Relaxed point defects in BiTa3O9 (Pnma)

Each is one defect in a periodic cell, named by the atoms that it adds and removes. Nearby atoms may have rearranged, and its site needn't be the most stable one. Unless it was free, the lattice is the bulk crystal's, which may come from another functional.

Ta in place of one O atom (Bi8O71Ta25, charge -1), loosely relaxed in r2SCAN:
104
Lattice="6.5445 -7.6802 0 -6.5445 -7.6802 0 0 0 -12.5652" pbc="T T T"
Ta -0.022 -11.527 -12.5
Ta 6.519 -7.69 -12.498
O 0.18 -13.444 -12.39
O 0.389 -5.762 -12.346
O -1.937 -11.621 -11.974
O 4.606 -7.578 -11.97
O -1.891 -7.515 -11.991
Bi 3.03 -5.762 -11.961
O -1.892 -4.004 -11.99
O 0.174 -11.332 -10.574
O -6.369 -7.875 -10.574
O 0.178 -7.919 -10.606
O 0.177 -3.602 -10.607
O 2.702 -11.332 -10.42
O -3.841 -7.866 -10.419
O 2.663 -7.475 -10.438
O 2.664 -4.043 -10.437
O 4.558 -5.758 -10.142
O -1.851 -9.627 -10.039
O 4.692 -9.572 -10.029
Ta -1.903 -7.684 -9.896
O -2.013 -5.761 -9.938
Ta -1.906 -3.835 -9.896
Ta -1.861 -11.494 -9.805
Ta 4.684 -7.704 -9.805
Ta 1.474 -11.51 -8.98
Ta -5.068 -7.687 -8.98
Ta 1.389 -7.716 -8.965
Ta 1.387 -3.8 -8.967
O 1.564 -13.439 -8.946
O 1.381 -5.759 -8.765
O 1.189 -9.605 -8.542
O 1.186 -1.912 -8.541
O -0.584 -11.89 -8.366
O -0.589 -7.421 -8.38
O 5.962 -7.306 -8.368
O -0.589 -4.099 -8.382
O -3.12 -11.255 -8.217
O -3.073 -7.9 -8.186
O 3.425 -7.938 -8.217
O -3.073 -3.624 -8.187
Bi -0.313 -5.758 -6.864
O 1.413 -11.791 -6.802
O 1.384 -7.468 -6.799
O -5.132 -7.408 -6.801
O 1.382 -4.047 -6.801
Bi -0.364 -13.441 -6.695
O -2.765 -5.762 -6.499
O 3.702 -5.759 -6.532
Ta -3.256 -7.675 -6.258
Ta 3.254 -7.687 -6.251
Ta -3.256 -3.854 -6.257
Ta 3.255 -3.844 -6.253
O -3.753 -9.582 -5.952
O 2.795 -9.619 -5.959
Bi 0.387 -9.659 -5.905
Bi 0.392 -1.862 -5.906
O 5.122 -7.946 -5.752
O -1.426 -11.246 -5.749
O -1.388 -8.018 -5.721
O -1.387 -3.504 -5.721
O 3.115 -7.393 -4.3
O -3.394 -7.325 -4.283
O -3.398 -4.192 -4.285
O 3.114 -4.128 -4.3
O 0.542 -11.199 -4.195
O 0.634 -8.072 -4.199
O -6 -8.003 -4.195
O 0.635 -3.449 -4.2
O -1.186 -13.441 -4.06
O -1.161 -5.757 -3.964
Ta -1.434 -11.573 -3.574
O -1.498 -9.659 -3.581
Ta -1.324 -7.761 -3.644
Ta 5.113 -7.625 -3.574
Ta -1.321 -3.756 -3.646
O -1.5 -1.861 -3.587
Ta -3.029 -5.759 -2.789
Ta 1.859 -7.659 -2.686
Ta 1.857 -3.861 -2.685
Ta 1.711 -11.479 -2.625
O -4.371 -9.631 -2.576
O 2.173 -9.569 -2.582
Ta -4.831 -7.722 -2.623
O 1.96 -5.76 -2.433
O -2.69 -7.796 -2.112
O -2.691 -3.724 -2.115
O -0.173 -15.033 -1.973
O -0.175 -11.853 -1.975
O -2.672 -11.492 -2.032
O 3.873 -7.709 -2.033
O -0.135 -7.468 -2.002
O -0.135 -4.049 -2.004
Bi -2.962 -9.686 -0.563
Bi 3.58 -9.522 -0.565
O 1.795 -11.178 -0.527
O -4.747 -8.01 -0.526
O 1.858 -7.938 -0.539
O 1.857 -3.582 -0.538
O -0.472 -9.605 -0.317
O -0.472 -1.919 -0.315
Ta -0.029 -7.694 -0.002
Bi -3.482 -5.761 -0.016
Ta -0.028 -3.842 -0.002

Ta in place of one O atom (Bi8O71Ta25, charge +2, atomic moments summing to 0.8 μB), loosely relaxed in r2SCAN:
104
Lattice="6.5445 -7.6802 0 -6.5445 -7.6802 0 0 0 -12.5652" pbc="T T T"
Ta -0.002 -11.516 -12.51
Ta -0.009 -7.681 -12.545
Ta -0.008 -3.839 -12.543
Ta -0.004 -0.004 -12.508
O 0.362 -13.44 -12.311
O 0.465 -5.76 -12.325
Bi -3.582 -5.759 -12.171
O -1.916 -11.657 -12.019
O 4.627 -7.545 -12.02
O -1.862 -7.388 -12.016
Bi 2.995 -5.76 -12.015
O -1.862 -4.134 -12.015
O 0.157 -11.276 -10.58
O 0.162 -7.946 -10.594
O 0.162 -3.575 -10.592
O 0.156 -0.245 -10.58
O 2.683 -11.602 -10.465
O -3.862 -7.597 -10.466
O 2.657 -7.428 -10.446
O 2.657 -4.093 -10.445
O -1.997 -9.614 -10.18
O 4.548 -9.587 -10.177
O 4.609 -5.76 -10.142
Ta -1.878 -7.697 -9.872
O -1.973 -5.761 -9.941
Ta -1.878 -3.823 -9.872
Ta -1.877 -11.496 -9.833
Ta 4.668 -7.704 -9.832
Ta 1.437 -11.513 -8.984
Ta -5.107 -7.687 -8.985
Ta 1.4 -7.716 -8.969
Ta 1.401 -3.804 -8.968
O 1.446 -13.44 -8.845
O 1.307 -5.76 -8.753
O 1.21 -9.608 -8.572
O 1.208 -1.912 -8.572
O -0.603 -11.825 -8.374
O -0.606 -7.474 -8.361
O 5.941 -7.375 -8.373
O -0.606 -4.047 -8.36
O 3.437 -11.272 -8.211
O -3.123 -11.248 -8.232
O 3.422 -7.951 -8.232
O -3.108 -7.932 -8.212
Bi -0.29 -5.759 -6.876
O 1.385 -11.756 -6.799
O 1.384 -7.473 -6.803
O -5.159 -7.444 -6.797
O 1.383 -4.046 -6.804
Bi -0.365 -13.439 -6.748
O -2.795 -5.761 -6.538
O 3.7 -5.76 -6.544
Ta -3.268 -7.663 -6.278
Ta 3.265 -7.686 -6.262
Ta -3.271 -3.858 -6.276
Ta 3.264 -3.836 -6.263
Bi 0.4 -9.656 -5.967
Bi 0.403 -1.862 -5.969
O -3.764 -9.577 -5.948
O 2.781 -9.625 -5.947
O -1.426 -11.241 -5.731
O -1.43 -8.004 -5.672
O 5.12 -7.957 -5.732
O -1.432 -3.517 -5.67
O 3.12 -7.381 -4.301
O -3.523 -7.241 -4.287
O -3.533 -4.291 -4.288
O 3.121 -4.138 -4.3
O 0.532 -11.114 -4.175
O -6.011 -8.086 -4.174
O 0.651 -8.108 -4.178
O 0.656 -3.409 -4.179
O -1.142 -13.441 -4.053
O -1.186 -5.757 -3.965
Ta -1.434 -11.574 -3.589
Ta -1.269 -7.778 -3.631
Ta 5.11 -7.625 -3.59
Ta -1.259 -3.74 -3.632
O -1.543 -9.64 -3.527
O -1.545 -1.879 -3.531
Ta -3.008 -5.761 -2.817
Ta 1.885 -7.645 -2.688
Ta 1.889 -3.876 -2.686
Ta 1.706 -11.408 -2.649
Ta -4.84 -7.795 -2.646
O -4.296 -9.629 -2.535
O 2.245 -9.573 -2.538
O 1.958 -5.761 -2.428
O -2.646 -7.66 -2.097
O -2.638 -3.863 -2.103
O -0.153 -15.031 -1.978
O -0.152 -11.852 -1.979
O -2.658 -11.517 -2.032
O 3.884 -7.686 -2.034
O -0.105 -7.449 -1.993
O -0.099 -4.068 -1.993
O 1.827 -11.244 -0.561
Bi -2.927 -9.751 -0.553
Bi 3.618 -9.449 -0.555
O -4.72 -7.959 -0.558
O 1.886 -7.935 -0.54
O 1.889 -3.586 -0.537
O -0.44 -9.598 -0.302
O -0.441 -1.924 -0.301

Ta in place of one O atom (Bi8O71Ta25, charge +4, atomic moments summing to 0.7 μB), loosely relaxed in r2SCAN:
104
Lattice="6.5445 -7.6802 0 -6.5445 -7.6802 0 0 0 -12.5652" pbc="T T T"
O -4.687 -8.401 -12.424
O 0.435 -13.483 -12.299
O 0.474 -5.738 -12.2
O -1.862 -11.728 -12.021
O -1.86 -7.393 -11.99
Bi 2.876 -5.835 -12.045
Bi -3.613 -5.511 -11.988
O 4.761 -7.459 -11.902
O -1.834 -4.115 -11.935
Ta -4.56 -9.401 -10.671
O 0.284 -3.337 -10.656
O 0.094 -11.161 -10.577
O 0.132 -8.013 -10.574
O 2.683 -11.474 -10.537
O 2.693 -7.592 -10.509
O 2.631 -3.807 -10.5
O 0.28 -0.385 -10.527
O -2.525 -9.466 -10.369
O 4.639 -9.571 -10.054
O -2.209 -5.775 -10.011
O 4.412 -5.69 -10.036
Ta -1.851 -11.532 -9.893
Ta -1.792 -7.616 -9.897
Ta -1.868 -3.767 -9.857
Ta 4.677 -7.689 -9.823
O 1.584 -13.404 -9.243
Ta 1.404 -11.456 -8.992
Ta 1.428 -7.723 -8.987
O 1.548 -5.801 -8.976
Ta 1.398 -3.922 -8.894
Ta -5.169 -7.523 -8.827
O 1.321 -1.932 -8.692
O 1.182 -9.602 -8.536
O -0.573 -4.246 -8.472
O -0.567 -11.883 -8.417
O -0.559 -7.326 -8.4
O 5.932 -7.227 -8.384
O -3.064 -11.28 -8.259
O 3.442 -11.25 -8.271
O -3.076 -7.83 -8.333
O 3.431 -7.944 -8.246
O 1.429 -11.858 -6.906
O 1.398 -7.439 -6.823
O -5.109 -7.33 -6.793
O 1.404 -4.097 -6.836
Bi -0.431 -13.372 -6.611
O -2.742 -5.757 -6.589
Bi -0.402 -5.805 -6.64
O 3.73 -5.752 -6.536
Ta -3.242 -7.695 -6.384
Ta -3.276 -11.486 -6.292
Ta 3.267 -7.667 -6.275
Ta -3.278 -3.853 -6.299
O -3.707 -9.576 -6.086
O 2.81 -9.616 -6.02
Bi 0.404 -9.562 -5.861
O 5.137 -7.914 -5.751
O -1.393 -3.611 -5.772
Bi 0.264 -1.952 -5.795
O -1.386 -11.261 -5.721
O -1.369 -7.939 -5.723
O -3.391 -7.361 -4.405
O -5.93 -7.964 -4.282
O 3.132 -7.456 -4.289
O -3.43 -4.123 -4.322
O 3.109 -4.066 -4.34
O 0.607 -11.172 -4.179
O 0.597 -8.043 -4.157
O 0.6 -3.51 -4.192
O -1.168 -13.458 -3.957
O -1.152 -5.752 -4.01
O -1.367 -1.92 -3.768
Ta -1.397 -11.54 -3.615
Ta 5.136 -7.676 -3.586
Ta -1.403 -7.649 -3.597
Ta -1.426 -3.868 -3.597
O -1.518 -9.59 -3.53
Ta -4.627 -7.618 -2.913
Ta 1.867 -11.554 -2.71
Ta 1.867 -7.669 -2.696
Ta 1.859 -3.885 -2.731
O -4.48 -9.538 -2.481
O 1.953 -5.764 -2.457
O 2.001 -9.607 -2.392
O -4.586 -5.772 -2.381
O -2.686 -11.512 -2.114
O 3.93 -7.855 -2.054
O -2.736 -7.683 -2.096
O -2.662 -3.645 -2.088
O 0 -15.19 -1.969
O -0.155 -11.74 -1.972
O -0.173 -7.418 -1.966
O -0.167 -4.129 -1.997
Bi -2.817 -9.651 -0.873
Bi 3.532 -9.584 -0.555
O 1.878 -3.621 -0.593
O 1.916 -11.411 -0.528
O 1.905 -7.78 -0.548
O -0.312 -9.589 -0.278
O -0.541 -1.947 -0.321
Ta 0.007 -3.824 -0.075
Ta -0.024 -11.526 -0.016
Ta -0.031 -7.655 -0.012
Ta -0.009 -0.014 -0.042

Ta in place of one O atom (Bi8O71Ta25, charge +6, atomic moments summing to 0.7 μB), loosely relaxed in r2SCAN:
104
Lattice="6.5445 -7.6802 0 -6.5445 -7.6802 0 0 0 -12.5652" pbc="T T T"
Ta -0.04 -11.497 -12.561
O -4.645 -8.267 -12.37
O 0.461 -13.458 -12.279
O 0.491 -5.698 -12.26
Bi -3.644 -5.462 -12.073
O -1.865 -11.727 -12
O -1.836 -7.415 -11.991
Bi 2.945 -5.898 -12.023
O 4.758 -7.43 -11.893
O -1.823 -4.083 -11.912
Ta -4.668 -9.663 -10.879
O 0.09 -11.164 -10.558
O 0.151 -8.018 -10.585
O 0.241 -3.399 -10.567
O 2.686 -11.525 -10.54
O -2.648 -9.467 -10.464
O 2.688 -7.596 -10.508
O 0.253 -0.479 -10.54
O 2.615 -3.89 -10.408
O 4.602 -9.608 -10.04
O -2.206 -5.827 -10.026
O 4.42 -5.714 -10.022
Ta -1.843 -11.563 -9.88
Ta -1.763 -7.645 -9.92
Ta 4.66 -7.735 -9.823
Ta -1.872 -3.807 -9.836
O -4.958 -5.834 -9.365
Ta 1.418 -11.535 -8.995
Ta 1.421 -7.804 -8.978
O 1.556 -5.852 -8.92
O 1.47 -1.963 -8.88
Ta -5.243 -7.588 -8.848
Ta 1.375 -4.027 -8.812
O 1.206 -9.67 -8.56
O -0.536 -11.96 -8.418
O -3.139 -7.838 -8.422
O -0.563 -7.395 -8.407
O 5.925 -7.272 -8.379
O -0.581 -4.29 -8.42
O 3.436 -11.296 -8.268
O -2.994 -11.27 -8.237
O 3.421 -7.963 -8.244
O 1.451 -11.941 -6.916
O -5.12 -7.365 -6.862
O 1.382 -7.494 -6.828
O 1.418 -4.079 -6.823
Bi -0.429 -13.35 -6.567
O -2.72 -5.772 -6.603
Bi -0.407 -5.8 -6.59
O 3.72 -5.735 -6.543
Ta -3.213 -7.661 -6.431
Ta 3.259 -11.495 -6.28
Ta -3.234 -11.414 -6.318
Ta 3.263 -7.609 -6.284
O -3.708 -9.555 -6.103
O 2.817 -9.622 -6.025
Bi 0.425 -9.543 -5.853
O -1.393 -3.634 -5.768
Bi 0.223 -1.914 -5.798
O -1.371 -11.254 -5.693
O -1.377 -7.969 -5.732
O 5.116 -7.918 -5.747
O -3.408 -7.372 -4.446
O 3.139 -4.076 -4.36
O -5.948 -7.933 -4.308
O 3.115 -7.434 -4.293
O -3.417 -4.108 -4.306
O 0.626 -3.511 -4.264
O 0.591 -11.155 -4.154
O 0.58 -8.035 -4.158
O -1.129 -5.738 -4.008
O -1.179 -13.445 -3.941
O -1.339 -1.918 -3.774
Ta -1.397 -11.534 -3.571
Ta 5.123 -7.658 -3.587
Ta -1.413 -7.633 -3.619
Ta -1.419 -3.852 -3.595
O -1.558 -9.579 -3.444
Ta -4.646 -7.591 -2.941
Ta 1.901 -3.852 -2.853
Ta 1.866 -11.524 -2.701
Ta 1.867 -7.633 -2.699
O -4.497 -9.535 -2.461
O 2.021 -9.58 -2.409
O -4.616 -5.754 -2.411
O 1.942 -5.719 -2.424
O -2.757 -11.502 -2.067
O 3.929 -7.832 -2.057
O -2.756 -7.601 -2.122
O -2.624 -3.659 -2.07
O 0.001 -15.189 -1.971
O -0.179 -11.735 -1.951
O -0.182 -7.412 -1.971
O -0.046 -4.033 -1.998
Bi -2.74 -9.528 -0.94
Bi 3.545 -9.555 -0.558
O 1.924 -7.761 -0.55
O 1.915 -11.391 -0.547
O -0.285 -9.573 -0.278
O -0.563 -1.902 -0.281
Ta -0.031 -3.824 -0.084
O 1.805 -3.164 -0.065
Ta 0.008 -15.346 -0.042
Ta -0.002 -7.625 -0.033

Ta in place of one Bi atom (Bi7O72Ta25, charge +2), loosely relaxed in r2SCAN:
104
Lattice="6.5445 -7.6802 0 -6.5445 -7.6802 0 0 0 -12.5652" pbc="T T T"
Ta 0.067 -11.484 -12.535
Ta -6.478 -7.708 -12.535
O 0.466 -5.758 -12.27
O 0.891 -13.446 -12.089
O -1.967 -7.196 -12.083
Bi 2.906 -5.761 -12.127
O -1.967 -4.313 -12.081
O -1.746 -11.891 -12.008
O 4.791 -7.316 -12.009
Ta -3.615 -5.748 -11.735
O 0.111 -7.917 -10.615
O 0.114 -3.601 -10.614
O 2.615 -11.984 -10.502
O 0.164 -11.222 -10.544
O 2.685 -7.413 -10.5
O -3.93 -7.208 -10.508
O 2.687 -4.103 -10.502
O 0.161 -0.298 -10.546
O -2.106 -9.569 -10.29
O 4.437 -9.628 -10.29
O -1.985 -5.756 -10.039
Ta -1.853 -11.506 -9.874
Ta 4.69 -7.692 -9.872
O 4.664 -5.76 -9.885
Ta -1.845 -7.71 -9.85
Ta -1.84 -3.804 -9.845
Ta 1.434 -7.692 -9.001
Ta 1.438 -3.824 -9.001
Ta 1.348 -11.498 -8.924
Ta -5.195 -7.699 -8.931
O 1.246 -13.439 -8.759
O 1.273 -5.758 -8.845
O 1.246 -9.585 -8.667
O 1.249 -1.932 -8.668
O -0.624 -7.475 -8.379
O -0.621 -4.037 -8.375
O -0.621 -11.667 -8.325
O -3.121 -11.254 -8.279
O 3.382 -11.281 -8.305
O -3.163 -7.915 -8.309
O 3.421 -7.945 -8.278
O 5.924 -7.531 -8.326
Bi -0.385 -13.443 -6.769
O 1.387 -11.712 -6.807
O -5.156 -7.487 -6.808
O 1.411 -7.425 -6.845
Bi -0.298 -5.758 -6.801
O 1.413 -4.093 -6.846
O -2.837 -5.759 -6.589
O 3.74 -5.76 -6.582
Ta -3.276 -11.514 -6.285
Ta -3.257 -7.677 -6.3
Ta 3.266 -7.685 -6.285
Ta -3.258 -3.842 -6.298
O -3.67 -9.603 -6.039
O 2.872 -9.597 -6.037
Bi 0.296 -9.659 -5.769
O -1.384 -7.9 -5.762
O -1.385 -3.62 -5.76
Bi 0.297 -1.864 -5.771
O -1.378 -11.34 -5.716
O 5.164 -7.863 -5.719
O -3.426 -7.423 -4.333
O 3.119 -7.43 -4.304
O -3.425 -4.101 -4.331
O 3.12 -4.095 -4.306
O 0.619 -7.97 -4.187
O 0.619 -3.557 -4.191
O 0.621 -11.247 -4.141
O -5.927 -7.954 -4.145
O -1.213 -5.762 -3.955
O -1.202 -13.442 -3.904
O -1.35 -9.617 -3.785
O -1.347 -1.906 -3.784
Ta -1.404 -11.547 -3.558
Ta -1.4 -7.667 -3.618
Ta 5.138 -7.656 -3.559
Ta -1.399 -3.856 -3.617
Ta 1.905 -11.563 -2.696
Ta 1.849 -7.656 -2.705
Ta -4.644 -7.643 -2.698
Ta 1.85 -3.871 -2.708
O -4.609 -9.603 -2.389
O 1.93 -9.604 -2.374
O -4.478 -5.763 -2.382
O 2.009 -5.763 -2.358
O -2.672 -11.313 -2.074
O -2.651 -7.964 -2.133
O 3.871 -7.895 -2.074
O -2.65 -3.555 -2.132
O -0.171 -7.428 -1.988
O -0.17 -4.093 -1.989
O -0.122 -15.088 -1.911
O -0.118 -11.792 -1.909
Bi -3.055 -9.616 -0.581
Bi 3.493 -9.583 -0.575
O 2.012 -11.45 -0.489
O -4.543 -7.778 -0.5
O 1.839 -7.843 -0.521
O 1.839 -3.672 -0.524
O -0.354 -9.604 -0.202
O -0.362 -1.915 -0.203
Ta -0.062 -7.634 -0.016
Ta -0.059 -3.879 -0.016

Ta in place of one Bi atom (Bi7O72Ta25, charge +1, atomic moments summing to 0.8 μB), loosely relaxed in r2SCAN:
104
Lattice="6.5445 -7.6802 0 -6.5445 -7.6802 0 0 0 -12.5652" pbc="T T T"
Ta 0.068 -11.497 -12.528
Ta -6.477 -7.689 -12.527
O 0.465 -5.757 -12.271
O 0.86 -13.446 -12.073
O -1.941 -7.241 -12.054
Bi 2.897 -5.762 -12.132
O -1.94 -4.266 -12.051
O -1.756 -11.891 -12.006
O 4.78 -7.314 -12.007
Ta -3.617 -5.748 -11.709
O 0.123 -7.92 -10.608
O 0.126 -3.598 -10.607
O 0.153 -0.303 -10.55
O 2.634 -11.78 -10.521
O 0.157 -11.218 -10.549
O -3.912 -7.409 -10.525
O 2.685 -7.409 -10.492
O 2.689 -4.106 -10.493
O -2.069 -9.588 -10.265
O 4.475 -9.609 -10.263
O -2.124 -5.756 -10.054
Ta -1.843 -11.512 -9.869
Ta -1.87 -7.721 -9.871
Ta 4.7 -7.685 -9.867
O 4.673 -5.759 -9.88
Ta -1.865 -3.794 -9.868
Ta 1.392 -11.487 -8.957
Ta -5.151 -7.709 -8.961
Ta 1.426 -7.692 -9
Ta 1.431 -3.824 -9
O 1.293 -13.439 -8.811
O 1.321 -5.758 -8.812
O 1.236 -9.58 -8.642
O 1.238 -1.936 -8.644
O -0.627 -7.416 -8.4
O -0.623 -4.096 -8.397
O -0.6 -11.684 -8.334
O -3.114 -11.254 -8.27
O 3.406 -11.255 -8.285
O -3.141 -7.942 -8.289
O 3.428 -7.944 -8.27
O 5.945 -7.514 -8.336
Bi -0.346 -13.441 -6.813
O 1.403 -11.739 -6.814
O -5.142 -7.462 -6.815
O 1.403 -7.448 -6.84
Bi -0.302 -5.757 -6.808
O 1.405 -4.071 -6.842
O -2.823 -5.759 -6.584
O 3.718 -5.76 -6.573
Ta -3.272 -11.516 -6.286
Ta -3.254 -7.677 -6.294
Ta 3.271 -7.682 -6.286
Ta -3.255 -3.841 -6.293
O -3.688 -9.6 -6.026
O 2.855 -9.601 -6.024
Bi 0.315 -9.646 -5.782
O -1.381 -7.91 -5.758
O -1.382 -3.612 -5.756
Bi 0.313 -1.876 -5.783
O -1.385 -11.327 -5.719
O 5.157 -7.877 -5.722
O -3.424 -7.429 -4.329
O 3.116 -7.427 -4.302
O -3.423 -4.095 -4.327
O 3.116 -4.099 -4.305
O 0.616 -7.976 -4.186
O 0.616 -3.554 -4.191
O 0.615 -11.233 -4.145
O -5.932 -7.968 -4.148
O -1.207 -13.443 -3.899
O -1.215 -5.762 -3.947
O -1.366 -9.615 -3.768
O -1.361 -1.909 -3.768
Ta -1.408 -11.546 -3.56
Ta -1.402 -7.668 -3.611
Ta 5.134 -7.659 -3.561
Ta -1.401 -3.856 -3.611
Ta 1.894 -11.561 -2.693
Ta 1.848 -7.657 -2.699
Ta -4.655 -7.646 -2.695
Ta 1.849 -3.871 -2.704
O -4.544 -5.763 -2.456
O -4.6 -9.612 -2.409
O 1.937 -9.597 -2.39
O 2.01 -5.764 -2.352
O -2.676 -11.317 -2.073
O -2.657 -7.953 -2.127
O 3.868 -7.893 -2.072
O -2.656 -3.567 -2.127
O -0.168 -7.435 -1.985
O -0.166 -4.087 -1.986
O -0.138 -15.095 -1.915
O -0.133 -11.783 -1.913
Bi -3.064 -9.603 -0.578
Bi 3.484 -9.601 -0.571
O 1.987 -11.43 -0.517
O -4.568 -7.801 -0.529
O 1.846 -7.847 -0.521
O 1.846 -3.666 -0.525
O -0.352 -9.608 -0.198
O -0.362 -1.909 -0.199
Ta -0.065 -7.642 -0.007
Ta -0.063 -3.865 -0.008

Bi in place of one O atom (Bi9O71Ta24, charge +1), loosely relaxed in r2SCAN:
104
Lattice="6.5445 -7.6802 0 -6.5445 -7.6802 0 0 0 -12.5652" pbc="T T T"
Ta 0.022 -11.493 -12.552
O 0.343 -13.42 -12.29
O 0.534 -5.731 -12.248
Bi 2.954 -5.717 -12.088
O -1.855 -11.646 -12.022
O 4.637 -7.527 -12.002
O -1.791 -7.372 -11.958
Bi -3.568 -5.667 -11.99
O -1.84 -4.159 -11.994
Bi -4.102 -9.199 -10.948
O -6.345 -7.893 -10.599
O 0.153 -3.589 -10.563
O 2.692 -11.599 -10.506
O 0.16 -11.279 -10.55
O 0.205 -7.895 -10.537
O 2.703 -7.421 -10.454
O 2.712 -4.15 -10.456
O -1.999 -9.588 -10.11
O 4.595 -9.604 -10.145
O 4.678 -5.763 -10.106
O -2.163 -5.789 -9.971
Ta 4.682 -7.702 -9.869
Ta -1.85 -3.811 -9.857
Ta -1.809 -11.568 -9.847
Ta -1.719 -7.645 -9.838
O 1.519 -13.494 -9.041
Ta 1.434 -11.513 -8.972
Ta 1.458 -7.665 -8.95
Ta -5.211 -7.717 -8.859
Ta 1.39 -3.773 -8.942
O 1.406 -5.727 -8.793
O 1.228 -9.598 -8.603
O 5.922 -7.325 -8.358
O -0.621 -4.207 -8.373
O -0.576 -11.859 -8.346
O 3.44 -11.25 -8.258
O -3.129 -11.218 -8.271
O 3.446 -7.954 -8.254
O -3.155 -7.9 -8.321
O -0.57 -7.392 -8.31
O 0.897 -1.952 -8.231
O 1.43 -11.832 -6.858
O 1.423 -7.451 -6.794
O -5.141 -7.392 -6.777
O 1.403 -4.094 -6.786
Bi -0.316 -5.712 -6.708
Bi -0.389 -13.427 -6.642
O -2.755 -5.77 -6.578
O 3.76 -5.752 -6.577
Ta -3.269 -11.495 -6.289
Ta -3.251 -7.668 -6.311
Ta 3.295 -7.678 -6.288
Ta -3.254 -3.85 -6.298
O -3.716 -9.59 -6.064
O 2.833 -9.613 -6.025
Bi 0.396 -9.578 -5.888
Bi 0.366 -1.936 -5.879
O 5.161 -7.931 -5.761
O -1.382 -3.619 -5.765
O -1.395 -11.234 -5.714
O -1.409 -8.012 -5.701
O -3.455 -7.426 -4.358
O 3.083 -4.093 -4.359
O 3.099 -7.434 -4.332
O -3.443 -4.11 -4.339
O 0.587 -11.147 -4.187
O 0.569 -8.091 -4.164
O -5.96 -7.975 -4.163
O 0.573 -3.589 -4.174
O -1.18 -13.455 -4.031
O -1.192 -5.771 -3.987
O -1.44 -1.933 -3.725
Ta -1.417 -11.566 -3.614
Ta -1.449 -7.656 -3.609
Ta 5.128 -7.691 -3.614
Ta -1.421 -3.866 -3.598
O -1.58 -9.621 -3.444
Ta 1.853 -11.543 -2.724
Ta 1.848 -7.687 -2.718
Ta -4.706 -7.638 -2.704
Ta 1.83 -3.912 -2.721
O -4.419 -9.619 -2.559
O 1.882 -5.804 -2.473
O -4.677 -5.744 -2.486
O 1.965 -9.615 -2.384
O -2.702 -11.683 -2.124
O 3.855 -7.88 -2.108
O -2.714 -7.593 -2.107
O -2.69 -3.673 -2.106
O -0.219 -15.094 -1.995
O -0.173 -11.692 -1.962
O -0.178 -7.465 -1.957
O -0.197 -4.101 -1.964
Bi -2.705 -9.674 -0.987
Bi 3.514 -9.583 -0.579
O -4.732 -7.841 -0.584
O 1.885 -3.655 -0.608
O 1.929 -11.431 -0.533
O 1.929 -7.827 -0.542
O -0.226 -9.562 -0.17
O -0.393 -1.922 -0.245
Ta 6.469 -7.603 -0.064
Ta 0.039 -7.619 -0.008
Ta 0.016 -3.812 -0.026

Bi in place of one O atom (Bi9O71Ta24, charge +3), loosely relaxed in r2SCAN:
104
Lattice="6.5445 -7.6802 0 -6.5445 -7.6802 0 0 0 -12.5652" pbc="T T T"
Ta 0.045 -11.574 -12.528
Ta 0.037 -7.78 -12.53
Ta 0.077 -3.85 -12.485
O 0.333 -5.795 -12.317
O 0.369 -13.473 -12.227
O -1.896 -11.719 -12.013
O 4.654 -7.515 -11.979
Bi 3.043 -5.79 -11.981
O -1.844 -4.034 -11.987
O -1.893 -7.537 -11.879
Bi -4.006 -6.211 -11.308
O 0.129 -11.259 -10.555
O 0.165 -3.59 -10.556
O 0.189 -0.262 -10.556
O 0.214 -7.989 -10.542
O 2.664 -4.082 -10.459
O 2.637 -11.718 -10.444
O 2.692 -7.504 -10.442
O -2.101 -9.607 -10.159
O 4.544 -9.625 -10.158
O 4.579 -5.778 -10.081
O -2.052 -5.839 -9.935
Ta -1.903 -3.848 -9.862
Ta -1.868 -11.515 -9.837
Ta -1.705 -7.758 -9.789
Ta 4.68 -7.732 -9.838
Ta 1.421 -3.844 -8.959
O 1.413 -13.458 -8.887
Ta 1.394 -11.487 -8.925
Ta -5.282 -7.709 -8.859
Ta 1.478 -7.715 -8.919
O 1.349 -5.79 -8.804
O 1.196 -1.946 -8.582
O 1.189 -9.609 -8.535
O -3.212 -7.869 -8.372
O -0.619 -4.146 -8.379
O -0.611 -11.839 -8.348
O -0.558 -7.499 -8.296
O 5.903 -7.403 -8.314
O -3.121 -11.284 -8.235
O 3.419 -11.252 -8.23
O 3.436 -7.973 -8.22
O 1.389 -11.784 -6.803
O -5.178 -7.473 -6.78
O 1.414 -7.452 -6.776
Bi -0.312 -5.689 -6.772
O 1.389 -4.103 -6.811
Bi -0.419 -13.333 -6.622
O -2.828 -5.757 -6.55
O 3.74 -5.758 -6.547
Ta -3.297 -11.47 -6.256
Ta 3.254 -11.483 -6.256
Ta -3.266 -7.624 -6.324
Ta 3.287 -7.639 -6.249
O -3.725 -9.593 -6.046
O 2.803 -9.595 -5.983
Bi 0.383 -9.555 -5.857
Bi 0.353 -1.859 -5.823
O -1.407 -11.304 -5.731
O -1.419 -7.953 -5.736
O 5.136 -7.953 -5.697
O -1.389 -3.637 -5.726
O -3.465 -7.477 -4.339
O 3.097 -7.404 -4.281
O -3.452 -4.067 -4.3
O 3.099 -4.115 -4.295
O 0.561 -11.224 -4.188
O -5.967 -7.994 -4.168
O 0.578 -7.966 -4.181
O 0.597 -3.555 -4.186
O -1.193 -13.458 -3.998
O -1.324 -5.773 -3.792
O -1.464 -9.638 -3.652
O -1.443 -1.907 -3.659
Ta -1.431 -11.569 -3.573
Ta -1.415 -7.733 -3.644
Ta 5.092 -7.659 -3.563
Ta -1.377 -3.816 -3.637
Ta 1.787 -11.501 -2.71
Ta -4.706 -7.711 -2.713
Ta 1.842 -7.66 -2.68
Ta 1.841 -3.884 -2.687
O -4.561 -9.603 -2.477
O 1.996 -9.604 -2.54
O 1.954 -5.771 -2.355
O -4.402 -5.767 -2.326
O -2.689 -11.394 -2.061
O -2.694 -7.844 -2.076
O -2.688 -3.661 -2.069
O -0.133 -15.068 -1.972
O -0.161 -11.841 -1.969
O 3.86 -7.846 -2.042
O -0.169 -4.06 -1.952
O -0.184 -7.498 -1.947
Bi -2.425 -5.703 -1.075
O 1.834 -11.239 -0.567
Bi -2.906 -9.763 -0.497
Bi 3.573 -9.615 -0.48
O 1.867 -7.947 -0.505
O 1.9 -3.635 -0.521
O -4.693 -7.947 -0.422
O -0.465 -9.642 -0.265
O -0.452 -1.943 -0.284
Ta -0.049 -0.079 -0.048
